Relaxed structures: Im-3m K(111) on C2221 Y3TaO7(110)

2 cells of K(111) on 2 of Y3TaO7(110), with [10-1] along [001]; the film is strained by −1.0% and −1.1% in the plane and +0.5% along its normal. The learned potential PET-MAD placed the film on the substrate, for up to three pairs of terminations. DFT then relaxed up to 6 Å on each side of the interface, with the rest of the substrate held and the rest of the film rigid, and the same atoms of each slab alone.

The interface (K16O84Ta12Y36), relaxed in r2SCAN+rVV10:
148
Lattice="0 7.4245 0 -12.8481 0 0 0 0 43.2" pbc="T T F"
O -10.548 3.737 6.997
O -4.124 3.737 6.997
O -7.382 1.874 7.145
O -0.958 1.874 7.145
O -7.415 5.501 7.353
O -0.991 5.501 7.353
Y -9.498 1.954 7.704
Y -3.074 1.954 7.704
Y -12.584 3.684 7.851
Y -6.16 3.684 7.851
Y -9.423 5.281 8.114
Y -2.999 5.281 8.114
Y -6.603 7.416 8.192
Y -0.179 7.416 8.192
O -11.442 5.785 8.734
O -5.018 5.785 8.734
O -11.543 1.722 8.764
O -5.119 1.722 8.764
O -8.778 0.171 8.972
O -2.354 0.171 8.972
O -8.801 3.376 9.128
O -2.377 3.376 9.128
O -6.569 3.981 10.51
O -0.145 3.981 10.51
O -6.606 7.205 10.507
O -0.182 7.205 10.507
O -9.032 5.548 10.581
O -2.607 5.548 10.581
Y -11.878 1.871 10.949
Y -5.454 1.871 10.949
Y -11.466 5.624 10.932
Y -5.042 5.624 10.932
Ta -8.446 3.713 11.001
Ta -2.022 3.713 11.001
Ta -8.531 7.417 10.976
Ta -2.107 7.417 10.976
O -10.393 0.242 11.422
O -3.969 0.242 11.422
O -7.907 1.852 11.387
O -1.483 1.852 11.387
O -10.393 3.516 11.47
O -3.97 3.516 11.47
O -8.177 7.117 12.86
O -1.753 7.117 12.86
O -8.303 3.9 12.956
O -1.879 3.9 12.956
O -11.813 1.856 13.161
O -5.388 1.856 13.161
O -11.73 5.568 13.22
O -5.306 5.568 13.22
Y -7.493 1.802 13.792
Y -1.069 1.802 13.792
Y -10.516 3.712 13.844
Y -4.092 3.712 13.844
Y -10.742 0 14.162
Y -4.318 0 14.162
Y -7.341 5.515 14.214
Y -0.917 5.515 14.214
O -9.528 1.856 14.787
O -3.105 1.856 14.787
O -9.446 5.568 14.845
O -3.022 5.568 14.845
O -6.532 0.188 15.05
O -0.108 0.188 15.05
O -6.658 3.405 15.146
O -0.234 3.405 15.146
O -10.857 7.236 16.544
O -4.433 7.236 16.544
O -6.94 5.568 16.63
O -0.516 5.568 16.63
O -10.906 4.02 16.695
O -4.482 4.02 16.695
Ta -12.794 0 17.044
Ta -6.37 0 17.044
Y -9.802 1.91 17.036
Y -3.378 1.91 17.036
Ta -12.786 3.712 17.032
Ta -6.362 3.712 17.032
Y -9.354 5.622 17.041
Y -2.93 5.622 17.041
O -8.249 0.308 17.382
O -1.825 0.308 17.382
O -12.216 1.856 17.447
O -5.792 1.856 17.447
O -8.299 3.524 17.532
O -1.875 3.524 17.532
O -12.498 7.117 18.93
O -6.074 7.117 18.93
O -12.624 3.9 19.026
O -6.2 3.9 19.026
O -9.704 1.825 19.226
O -3.276 1.828 19.226
O -9.601 5.581 19.293
O -3.18 5.581 19.291
Y -1.985 3.702 19.845
Y -11.803 1.749 19.879
Y -5.379 1.751 19.874
Y -8.413 3.701 19.852
Y -8.691 0.008 20.307
Y -2.267 0.016 20.293
Y -11.658 5.558 20.281
Y -5.24 5.557 20.282
O -7.427 1.914 20.96
O -1.008 1.932 20.988
O -7.358 5.489 21.034
O -0.943 5.477 21.015
O -10.83 0.16 21.105
O -4.409 0.155 21.088
O -4.287 3.45 21.099
O -10.731 3.451 21.075
O -11.308 5.527 22.615
O -4.905 5.532 22.624
O -8.707 7.285 22.621
O -2.283 7.288 22.598
Ta -10.704 3.624 22.927
Ta -4.28 3.643 22.948
Y -0.806 5.651 23.135
Y -7.718 1.907 23.173
Y -1.275 1.896 23.207
O -8.847 4.071 23.182
Y -7.24 5.649 23.169
Ta -4.23 7.359 23.225
O -2.449 4.111 23.294
Ta -10.672 7.368 23.254
O -12.569 0.319 23.46
O -6.122 0.354 23.508
O -10.149 1.856 23.545
O -3.726 1.863 23.526
O -6.078 3.424 23.596
O -12.509 3.46 23.598
O -10.268 6.676 24.877
O -3.834 6.748 24.876
K -5.171 1.372 26.086
K -11.37 4.857 26.39
K -9.688 0.862 26.849
K -3.101 5.327 26.879
K -1.05 1.409 28.8
K -7.417 4.744 28.803
K -5.394 1.139 30.48
K -11.825 5.023 30.581
K -9.686 1.229 31.695
K -3.262 4.941 31.695
K -1.127 1.231 33.433
K -7.551 4.943 33.433
K -5.42 1.234 34.77
K -11.844 4.946 34.77
K -9.718 1.243 36.139
K -3.294 4.955 36.139

The strained slab of Im-3m K(111) alone (K16), relaxed in r2SCAN+rVV10:
16
Lattice="0 7.4245 0 -12.8481 0 0 0 0 24" pbc="T T F"
K -5.318 1.278 6.881
K -11.748 4.928 6.887
K -9.616 1.217 8.19
K -3.184 4.971 8.194
K -1.046 1.24 9.587
K -7.478 4.937 9.595
K -5.34 1.227 11.323
K -11.765 4.952 11.324
K -9.626 1.235 12.675
K -3.202 4.947 12.675
K -1.066 1.237 14.413
K -7.49 4.949 14.413
K -5.359 1.24 15.75
K -11.783 4.952 15.75
K -9.658 1.249 17.119
K -3.234 4.961 17.119

The interface (K16O84Ta12Y36), relaxed in r2SCAN+rVV10:
148
Lattice="0 7.4245 0 -12.8481 0 0 0 0 43.2" pbc="T T F"
O -9.116 2.911 6.784
O -2.692 2.911 6.784
O -6.636 7.154 7.944
O -0.212 7.154 7.944
O -6.574 3.998 7.958
O -0.15 3.998 7.958
O -9.013 5.577 8.053
O -2.589 5.577 8.053
O -10.273 0.383 8.223
O -3.849 0.383 8.223
Ta -8.492 3.655 8.255
Ta -2.068 3.655 8.255
Y -11.876 1.955 8.393
Y -5.452 1.955 8.393
Y -11.462 5.593 8.396
Y -5.038 5.593 8.396
Ta -8.443 7.366 8.581
Ta -2.019 7.366 8.581
O -7.814 1.823 8.926
O -1.39 1.823 8.926
O -10.462 3.604 9.005
O -4.038 3.604 9.005
O -8.434 7.16 10.425
O -2.01 7.16 10.425
O -11.773 1.746 10.521
O -5.349 1.746 10.521
O -8.305 3.871 10.458
O -1.881 3.871 10.458
O -11.733 5.653 10.577
O -5.309 5.653 10.577
Y -7.485 1.853 11.245
Y -1.061 1.853 11.245
Y -10.441 3.727 11.245
Y -4.017 3.727 11.245
Y -10.739 0 11.7
Y -4.315 0 11.7
Y -7.357 5.468 11.653
Y -0.933 5.468 11.653
O -9.542 1.867 12.27
O -3.118 1.867 12.27
O -9.446 5.568 12.325
O -3.022 5.568 12.325
O -6.532 0.188 12.529
O -0.108 0.188 12.529
O -6.658 3.405 12.625
O -0.234 3.405 12.625
O -10.857 7.236 14.023
O -4.433 7.236 14.023
O -6.94 5.568 14.109
O -0.516 5.568 14.109
O -10.906 4.02 14.174
O -4.482 4.02 14.174
Ta -12.794 0 14.524
Ta -6.37 0 14.524
Y -9.802 1.91 14.515
Y -3.378 1.91 14.515
Ta -12.786 3.712 14.511
Ta -6.362 3.712 14.511
Y -9.354 5.622 14.52
Y -2.93 5.622 14.52
O -8.249 0.308 14.861
O -1.825 0.308 14.861
O -12.216 1.856 14.926
O -5.792 1.856 14.926
O -8.299 3.524 15.012
O -1.875 3.524 15.012
O -12.498 7.117 16.41
O -6.074 7.117 16.41
O -12.624 3.9 16.506
O -6.2 3.9 16.506
O -9.71 1.856 16.71
O -3.286 1.856 16.71
O -9.627 5.568 16.769
O -3.203 5.568 16.769
Y -11.814 1.802 17.341
Y -5.39 1.802 17.341
Y -8.414 3.712 17.394
Y -1.99 3.712 17.394
Y -8.64 0 17.711
Y -2.216 0 17.711
Y -11.663 5.515 17.763
Y -5.239 5.515 17.763
O -7.426 1.856 18.336
O -1.002 1.856 18.336
O -7.343 5.568 18.395
O -0.919 5.568 18.395
O -10.853 0.188 18.599
O -4.429 0.188 18.599
O -10.979 3.405 18.695
O -4.555 3.405 18.695
O -8.766 3.96 20.147
O -2.35 3.961 20.145
O -8.763 7.213 20.123
O -2.335 7.229 20.084
O -11.241 5.568 20.19
O -4.825 5.559 20.186
Ta -10.685 0 20.588
Y -7.716 1.901 20.593
Y -1.283 1.906 20.568
Ta -10.636 3.704 20.581
Ta -4.216 3.7 20.582
Y -7.253 5.566 20.584
Y -0.84 5.578 20.568
Ta -4.267 7.417 20.581
O -12.595 0.265 21.034
O -6.16 0.267 21.045
O -10.126 1.844 20.982
O -3.699 1.84 20.997
O -12.575 3.491 21.033
O -6.147 3.477 21.058
O -3.918 7.103 22.456
O -10.435 7.151 22.503
O -10.435 3.926 22.575
O -4.003 3.913 22.588
O -1.153 5.485 22.745
O -7.679 1.982 22.781
O -1.229 1.978 22.752
O -7.573 5.468 22.767
Y -12.642 3.708 23.336
Y -6.208 3.667 23.369
Y -0.058 0.005 23.485
Y -3.242 1.654 23.459
Y -9.675 1.677 23.575
Y -6.561 7.41 23.574
Y -9.619 5.62 23.882
Y -3.167 5.606 23.884
O -5.296 1.75 24.257
O -11.759 1.817 24.304
O -11.785 5.604 24.51
O -8.575 0.032 24.63
O -2.15 0.042 24.626
O -5.327 5.683 24.552
K -4.358 0.497 26.471
K -11.562 3.696 26.541
K -6.203 4.507 26.825
K -0.588 7.33 26.81
K -8.77 0.499 27.248
K -2.445 3.955 28.915
K -10.818 4.315 30.483
K -4.861 0.402 30.581
K -0.345 0.478 31.574
K -6.769 4.191 31.574
K -8.905 0.48 33.312
K -2.481 4.193 33.312
K -4.612 0.483 34.649
K -11.036 4.195 34.649
K -0.313 0.493 36.018
K -6.737 4.205 36.018
